Relaxed structures: Pnma PtSi(101) on C2/m TaAs2(20-1)

3 cells of PtSi(101) on 4 of TaAs2(20-1), with [10-1] along [1-32]; the film is strained by +4.8% and +0.1% in the plane and −1.7% along its normal. The learned potential PET-MAD placed the film on the substrate, for up to three pairs of terminations. DFT then relaxed up to 6 Å on each side of the interface, with the rest of the substrate held and the rest of the film rigid, and the same atoms of each slab alone.

The interface (48 As, 36 Pt, 36 Si and 24 Ta atoms), relaxed in r2SCAN+rVV10:
144
Lattice="-5.1092 6.8015 0 -8.5153 -6.8015 0 0 0 38.4" pbc="T T F"
As -11.921 -0.664 7.09
As -8.514 -0.664 7.09
As -5.108 -0.665 7.09
As -1.702 -0.664 7.09
As -8.514 -4.424 7.294
As -10.217 2.377 7.294
As -6.811 2.377 7.294
As -3.405 2.377 7.294
Ta -10.221 -2.541 7.976
Ta -6.815 -2.541 7.976
Ta -3.409 -2.541 7.976
Ta -5.112 4.26 7.976
Ta -8.516 -6.531 9.009
Ta -10.219 0.27 9.009
Ta -6.813 0.27 9.009
Ta -3.407 0.27 9.009
As -6.814 -4.592 9.612
As -8.517 2.209 9.612
As -5.111 2.209 9.612
As -1.705 2.209 9.612
As -11.92 -1.692 9.873
As -8.514 -1.692 9.873
As -5.108 -1.692 9.873
As -6.811 5.11 9.873
As -8.515 -6.798 11.735
As -10.218 0.003 11.735
As -6.812 0.003 11.735
As -3.406 0.003 11.735
As -10.218 -3.907 11.955
As -6.812 -3.907 11.955
As -8.515 2.894 11.955
As -5.109 2.894 11.955
Ta -11.921 -1.956 12.555
Ta -8.515 -1.956 12.555
Ta -5.109 -1.956 12.555
Ta -6.812 4.845 12.555
Ta -11.921 0.843 13.658
Ta -8.515 0.843 13.658
Ta -5.109 0.843 13.658
Ta -1.703 0.843 13.658
As -8.515 -4.008 14.258
As -5.109 -4.008 14.258
As -6.812 2.794 14.258
As -3.406 2.794 14.258
As -10.217 -1.11 14.482
As -6.814 -1.11 14.468
As -3.406 -1.11 14.475
As -5.108 5.69 14.481
As -11.923 0.562 16.362
As -8.513 0.585 16.375
As -5.128 0.569 16.37
As -1.718 0.562 16.361
As -8.517 -3.366 16.59
As -5.094 -3.338 16.598
As -6.804 3.454 16.634
As -3.421 3.467 16.623
Ta -10.21 -1.382 17.207
Ta -6.853 -1.403 17.155
Ta -3.403 -1.382 17.175
Ta -5.125 5.414 17.192
Ta -8.523 -5.43 18.241
Ta -10.221 1.423 18.319
Ta -6.784 1.433 18.294
Ta -3.432 1.397 18.318
As -10.184 -3.477 18.915
As -6.873 -3.533 18.906
As -5.179 -0.642 18.973
As -8.494 3.333 18.953
As -5.077 3.407 19.047
As -11.914 -0.491 19.072
As -8.513 -0.465 19.102
As -1.761 -0.429 19.175
Pt -8.502 -3.849 20.933
Pt -6.944 2.992 20.962
Pt -3.146 0.726 21.136
Pt -9.83 0.863 21.119
Si -5.516 1.011 21.091
Si -2.639 3.081 21.093
Pt -4.003 5.182 21.186
Si -8.007 -1.474 21.252
Pt -5.544 -1.416 21.285
Si -6.051 -3.986 21.522
Si -0.368 0.431 21.526
Si -3.167 -1.885 21.802
Si -11.358 -0.149 22.581
Si -8.491 2.111 22.579
Si -5.706 4.35 22.575
Si -9.196 -3.069 23.165
Si -3.569 1.506 23.345
Pt -7.614 -4.965 23.415
Si -6.36 -0.68 23.383
Pt -8.863 -0.587 23.388
Pt -1.933 -0.407 23.388
Pt -4.799 -2.794 23.495
Pt -6.051 1.817 23.473
Pt -3.107 3.901 23.481
Pt -7.322 -2.46 24.984
Pt -11.373 -0.236 24.95
Pt -4.451 -0.224 25.002
Pt -8.576 2.021 24.97
Pt -1.604 2.034 24.998
Pt -5.731 4.327 24.956
Si -5.891 -4.513 25.135
Si -3.029 -2.239 25.138
Si -0.165 0.032 25.105
Si -8.795 -0.47 25.811
Si -5.956 1.797 25.811
Si -3.118 4.064 25.811
Si -8.959 -3.337 26.56
Si -6.12 -1.07 26.56
Si -3.282 1.197 26.56
Si -11.959 0.599 27.272
Si -9.121 2.866 27.272
Si -6.282 5.134 27.272
Pt -6.492 -3.762 27.441
Pt -3.654 -1.495 27.441
Pt -10.405 -1.327 27.378
Pt -0.815 0.772 27.441
Pt -7.567 0.94 27.378
Pt -4.728 3.208 27.378
Pt -9.02 -3.35 28.896
Pt -6.182 -1.083 28.896
Pt -3.343 1.184 28.896
Pt -9.995 1.138 28.975
Pt -7.156 3.405 28.975
Pt -4.318 5.672 28.975
Si -8.585 -0.936 29.151
Si -5.746 1.331 29.151
Si -2.908 3.599 29.151
Si -6.435 -3.866 29.844
Si -3.597 -1.599 29.844
Si -0.758 0.668 29.844
Si -11.635 0.236 30.698
Si -8.797 2.503 30.698
Si -5.958 4.77 30.698
Pt -8.084 -4.716 31.22
Pt -5.246 -2.449 31.22
Pt -2.407 -0.181 31.22
Pt -9.325 -0.521 31.305
Pt -6.486 1.746 31.305
Pt -3.648 4.014 31.305
Si -9.717 -2.852 31.36
Si -6.879 -0.584 31.36
Si -4.04 1.683 31.36

The strained slab of Pnma PtSi(101) alone (36 Pt and 36 Si atoms), relaxed in r2SCAN+rVV10:
72
Lattice="-5.1092 6.8015 0 -8.5153 -6.8015 0 0 0 24" pbc="T T F"
Si -10.904 -3.383 6.846
Si -8.066 -1.116 6.846
Si -5.227 1.151 6.846
Pt -8.475 -3.44 6.893
Pt -5.637 -1.173 6.893
Pt -2.798 1.094 6.893
Pt -9.683 0.767 7.009
Pt -6.844 3.034 7.01
Pt -4.006 5.301 7.009
Si -6.122 -4.155 7.463
Si -3.283 -1.887 7.463
Si -0.445 0.38 7.463
Si -11.376 -0.03 8.347
Si -8.537 2.237 8.347
Si -5.699 4.504 8.347
Si -9.227 -3.036 9.051
Si -6.389 -0.769 9.051
Si -3.55 1.498 9.051
Pt -7.785 -5.049 9.238
Pt -4.947 -2.782 9.238
Pt -2.108 -0.515 9.238
Pt -8.807 -0.644 9.299
Pt -5.969 1.623 9.299
Pt -3.131 3.89 9.299
Pt -7.363 -2.588 10.837
Pt -4.524 -0.321 10.837
Pt -11.345 -0.226 10.752
Pt -1.686 1.946 10.837
Pt -8.507 2.041 10.752
Pt -5.668 4.308 10.752
Si -5.861 -4.542 10.911
Si -3.023 -2.275 10.911
Si -0.184 -0.007 10.911
Si -8.846 -0.551 11.621
Si -6.008 1.716 11.621
Si -3.169 3.983 11.621
Si -9.01 -3.418 12.37
Si -6.172 -1.151 12.37
Si -3.333 1.116 12.37
Si -12.011 0.518 13.082
Si -9.173 2.785 13.082
Si -6.334 5.053 13.082
Pt -10.457 -1.408 13.188
Pt -7.618 0.859 13.188
Pt -4.78 3.127 13.188
Pt -6.544 -3.843 13.251
Pt -3.705 -1.576 13.251
Pt -0.867 0.691 13.251
Pt -9.072 -3.431 14.707
Pt -6.233 -1.164 14.707
Pt -3.395 1.103 14.707
Pt -10.046 1.057 14.785
Pt -7.208 3.324 14.785
Pt -4.369 5.591 14.785
Si -8.636 -1.017 14.961
Si -5.798 1.25 14.961
Si -2.959 3.518 14.961
Si -6.487 -3.947 15.654
Si -3.648 -1.68 15.654
Si -0.81 0.587 15.654
Si -11.687 0.155 16.509
Si -8.848 2.422 16.509
Si -6.01 4.689 16.509
Pt -8.136 -4.797 17.03
Pt -5.297 -2.53 17.03
Pt -2.459 -0.262 17.03
Pt -9.376 -0.602 17.116
Pt -6.538 1.665 17.116
Pt -3.699 3.933 17.116
Si -9.769 -2.933 17.17
Si -6.931 -0.665 17.17
Si -4.092 1.602 17.17
